Relaxed structures: Pnma Ni2Si(100) on R-3m YOF(01-12)

1 cell of Ni2Si(100) on 1 of YOF(01-12), with [010] along [2-1-10]; the film is strained by +2.4% and −5.0% in the plane and +1.5% along its normal. The learned potential PET-MAD placed the film on the substrate, for up to three pairs of terminations. DFT then relaxed up to 6 Å on each side of the interface, with the rest of the substrate held and the rest of the film rigid, and the same atoms of each slab alone.

The interface (12 F, 20 Ni, 12 O, 10 Si and 12 Y atoms), relaxed in r2SCAN+rVV10:
66
Lattice="3.786 0 0 0 6.6469 0 0 0 43.2" pbc="T T F"
F 1.893 1.251 6.514
O 0.002 4.604 6.655
Y 0.003 2.542 7.402
Y 1.894 5.513 7.417
F 0 0.275 8.132
O 1.895 3.366 8.242
O 1.894 5.735 9.671
F 0.003 2.275 9.755
Y 1.893 3.607 10.459
Y 0 6.623 10.533
F 1.894 1.315 11.228
O 0 4.492 11.305
O 0 0.181 12.802
F 1.893 3.334 12.861
Y 0 4.681 13.549
Y 1.893 1.065 13.651
F 0 2.412 14.339
O 1.893 5.566 14.399
O 1.893 1.259 15.899
F 0 4.412 15.958
Y 1.893 5.76 16.646
Y 0 2.143 16.748
F 1.893 3.491 17.436
O 0 6.644 17.495
O 0 2.332 18.997
F 1.893 5.5 19.063
Y 0 0.195 19.749
Y 1.893 3.225 19.849
F 0 4.551 20.536
O 1.893 1.087 20.606
O 1.894 3.459 22.092
F 0.001 6.525 22.137
Y 1.894 1.266 22.843
Y 0 4.285 22.951
O 0.001 2.153 23.52
F 1.894 5.655 23.601
Ni 0.006 2.176 25.419
Ni 1.9 5.611 25.626
Si 1.899 1.13 26.293
Si 0.006 4.482 26.391
Ni 1.899 3.323 26.573
Ni 0.006 0.053 26.935
Ni 0.006 2.422 27.811
Ni 1.899 5.27 28.035
Ni 1.9 0.992 28.66
Si 1.9 3.194 28.988
Si 0.006 6.485 29.192
Ni 0.006 4.301 29.594
Ni 0.007 1.903 30.235
Ni 1.9 5.84 30.489
Ni 1.899 3.455 31.313
Si 1.901 1.248 31.495
Si 0.006 4.571 31.835
Ni 0.007 0.135 32.023
Ni 0.005 2.445 32.739
Ni 1.898 5.398 32.98
Ni 1.901 1.042 33.836
Si 1.899 3.264 33.874
Ni 0.005 4.383 34.318
Si 0.008 6.606 34.386
Ni 0.011 2.112 35.277
Ni 1.9 5.668 35.492
Ni 1.904 3.4 36.182
Si 1.903 1.184 36.339
Si 0.011 4.49 36.632
Ni 0.008 0.066 36.729

The strained slab of Pnma Ni2Si(100) alone (20 Ni and 10 Si atoms), relaxed in r2SCAN+rVV10:
30
Lattice="3.786 0 0 0 6.6469 0 0 0 25.6" pbc="T T F"
Ni 0.011 2.161 7.087
Ni 1.904 5.506 7.32
Si 1.904 1.05 7.67
Si 0.011 4.387 7.924
Ni 1.904 3.213 8.242
Ni 0.011 0.004 8.472
Ni 0.011 2.433 9.502
Ni 1.905 5.135 9.762
Ni 1.904 0.91 10.075
Si 1.904 3.066 10.694
Si 0.011 6.397 10.729
Ni 0.011 4.232 11.31
Ni 0.012 1.774 11.872
Ni 1.904 5.867 12.139
Ni 1.903 3.439 12.994
Si 1.905 1.232 13.176
Si 0.01 4.555 13.516
Ni 0.011 0.118 13.704
Ni 0.009 2.429 14.419
Ni 1.902 5.382 14.661
Ni 1.904 1.026 15.517
Si 1.902 3.248 15.555
Ni 0.009 4.367 15.999
Si 0.012 6.59 16.067
Ni 0.015 2.095 16.958
Ni 1.904 5.652 17.173
Ni 1.908 3.384 17.863
Si 1.907 1.168 18.02
Si 0.015 4.473 18.313
Ni 0.012 0.05 18.41

The interface (12 F, 20 Ni, 12 O, 10 Si and 12 Y atoms), relaxed in r2SCAN+rVV10:
66
Lattice="3.786 0 0 0 6.6469 0 0 0 44.8" pbc="T T F"
F 1.893 1.251 7.064
O 0.002 4.604 7.205
Y 0.003 2.542 7.952
Y 1.894 5.513 7.968
F 0 0.275 8.682
O 1.895 3.366 8.792
O 1.894 5.735 10.221
F 0.003 2.275 10.305
Y 1.893 3.607 11.009
Y 0 6.623 11.083
F 1.894 1.315 11.778
O 0 4.492 11.855
O 0 0.181 13.352
F 1.893 3.334 13.412
Y 0 4.681 14.1
Y 1.893 1.065 14.202
F 0 2.412 14.89
O 1.893 5.566 14.949
O 1.893 1.259 16.449
F 0 4.412 16.508
Y 1.893 5.76 17.196
Y 0 2.143 17.298
F 1.893 3.491 17.986
O 0 6.644 18.046
O 0 2.333 19.547
F 1.893 5.49 19.61
Y 3.786 0.19 20.289
Y 1.893 3.22 20.407
O 1.893 1.074 21.145
F 3.785 4.551 21.1
O 1.892 3.424 22.646
F 3.785 6.541 22.664
Y 1.892 1.22 23.371
Y 3.785 4.305 23.503
O 3.785 2.132 24.097
F 1.892 5.649 24.136
Ni 3.783 2.161 25.974
Si 3.782 0.042 26.774
Si 1.889 3.316 26.782
Ni 3.782 4.501 26.817
Ni 1.889 1.137 27.375
Ni 1.889 5.449 28.047
Ni 3.782 2.598 28.371
Ni 3.782 0.251 29.085
Si 3.782 4.693 29.261
Si 1.889 1.416 29.604
Ni 1.889 3.607 29.869
Ni 1.889 5.968 30.555
Ni 3.782 2.114 30.827
Ni 3.78 4.475 31.611
Si 3.782 0.036 31.793
Si 1.888 3.36 32.133
Ni 1.889 1.153 32.308
Ni 1.888 5.476 33.026
Ni 3.779 2.581 33.313
Ni 3.784 0.267 34.061
Si 3.781 4.705 34.189
Si 1.89 1.357 34.651
Ni 1.887 3.567 34.731
Ni 1.893 5.885 35.454
Ni 3.782 2.128 35.846
Ni 3.785 4.471 36.458
Ni 1.89 1.134 37.037
Si 1.892 3.326 37.044
Si 3.784 6.616 37.164
Ni 1.891 5.433 37.787

The strained slab of Pnma Ni2Si(100) alone (20 Ni and 10 Si atoms), relaxed in r2SCAN+rVV10:
30
Lattice="3.786 0 0 0 6.6469 0 0 0 25.6" pbc="T T F"
Ni 3.775 2.069 6.895
Si 1.882 3.254 7.46
Si 3.775 6.615 7.621
Ni 3.775 4.421 7.675
Ni 1.882 1.095 8.21
Ni 1.882 5.395 8.857
Ni 3.775 2.566 9.266
Ni 3.775 0.215 9.923
Si 3.775 4.659 10.096
Si 1.882 1.398 10.44
Ni 1.882 3.585 10.73
Ni 1.882 5.948 11.396
Ni 3.775 2.073 11.697
Ni 3.774 4.443 12.46
Si 3.776 0.003 12.642
Si 1.881 3.327 12.982
Ni 1.882 1.12 13.157
Ni 1.881 5.443 13.875
Ni 3.772 2.548 14.163
Ni 3.777 0.234 14.911
Si 3.774 4.672 15.039
Si 1.884 1.324 15.5
Ni 1.881 3.534 15.58
Ni 1.886 5.852 16.303
Ni 3.775 2.095 16.695
Ni 3.778 4.438 17.307
Ni 1.883 1.101 17.887
Si 1.885 3.293 17.894
Si 3.777 6.583 18.013
Ni 1.884 5.4 18.637

The interface (12 F, 20 Ni, 12 O, 10 Si and 12 Y atoms), relaxed in r2SCAN+rVV10:
66
Lattice="3.786 0 0 0 6.6469 0 0 0 44.8" pbc="T T F"
F 1.893 1.251 7.275
O 0.002 4.604 7.416
Y 0.003 2.542 8.163
Y 1.894 5.513 8.179
F 0 0.275 8.893
O 1.895 3.366 9.003
O 1.894 5.735 10.433
F 0.003 2.275 10.516
Y 1.893 3.607 11.22
Y 0 6.623 11.294
F 1.894 1.315 11.99
O 0 4.492 12.066
O 0 0.181 13.564
F 1.893 3.334 13.623
Y 0 4.681 14.311
Y 1.893 1.065 14.413
F 0 2.412 15.101
O 1.893 5.566 15.16
O 1.893 1.259 16.66
F 0 4.412 16.719
Y 1.893 5.76 17.407
Y 0 2.143 17.509
F 1.893 3.491 18.198
O 0 6.644 18.257
O 0 2.363 19.765
F 1.893 5.453 19.822
Y 0 0.195 20.499
Y 1.893 3.205 20.625
O 1.893 1.055 21.309
F 0 4.603 21.417
F 3.786 0.133 22.883
O 1.893 3.284 22.866
Y 1.893 1.213 23.59
Y 0 4.311 23.725
F 1.893 5.587 23.803
O 0 2.189 24.542
Si 0 1.942 26.248
Ni 0 6.306 26.355
Si 1.893 5.155 26.599
Ni 1.893 2.976 26.908
Ni 1.893 0.696 27.407
Ni 0 4.273 27.717
Ni 3.786 1.972 28.599
Si 0 6.408 28.695
Ni 1.893 5.295 29.145
Si 1.893 3.08 29.175
Ni 1.892 0.962 29.983
Ni 0 3.867 30.263
Ni 3.785 6.202 30.987
Si 3.786 1.748 31.186
Si 1.892 5.081 31.542
Ni 1.893 2.874 31.717
Ni 1.891 0.556 32.478
Ni 3.782 4.394 32.742
Ni 0 2.033 33.44
Si 3.785 6.48 33.756
Si 1.893 3.16 34.004
Ni 1.891 5.365 34.348
Ni 1.895 1.072 34.917
Ni 0 3.937 35.139
Ni 0 6.318 36.051
Ni 1.893 3.027 36.399
Si 0.001 1.886 36.689
Si 1.893 5.228 36.739
Ni 1.893 0.739 37.32
Ni 3.785 4.188 37.489

The strained slab of Pnma Ni2Si(100) alone (20 Ni and 10 Si atoms), relaxed in r2SCAN+rVV10:
30
Lattice="3.786 0 0 0 6.6469 0 0 0 25.6" pbc="T T F"
Si 3.783 1.885 7.224
Ni 3.783 6.288 7.2
Ni 1.89 2.941 7.622
Si 1.89 5.148 7.591
Ni 1.89 0.679 8.355
Ni 3.783 4.228 8.598
Ni 3.783 1.933 9.533
Si 3.783 6.373 9.548
Si 1.89 3.087 9.93
Ni 1.89 5.301 10.1
Ni 1.89 0.983 10.907
Ni 3.784 3.827 11.16
Ni 3.783 6.181 11.86
Si 3.784 1.728 12.103
Si 1.89 5.071 12.453
Ni 1.891 2.864 12.628
Ni 1.889 0.545 13.389
Ni 3.78 4.383 13.653
Ni 3.784 2.022 14.35
Si 3.783 6.47 14.667
Si 1.891 3.149 14.915
Ni 1.889 5.354 15.259
Ni 1.893 1.061 15.828
Ni 3.784 3.926 16.05
Ni 3.784 6.308 16.962
Ni 1.891 3.017 17.31
Si 3.785 1.875 17.6
Si 1.891 5.217 17.649
Ni 1.891 0.728 18.231
Ni 3.783 4.177 18.4
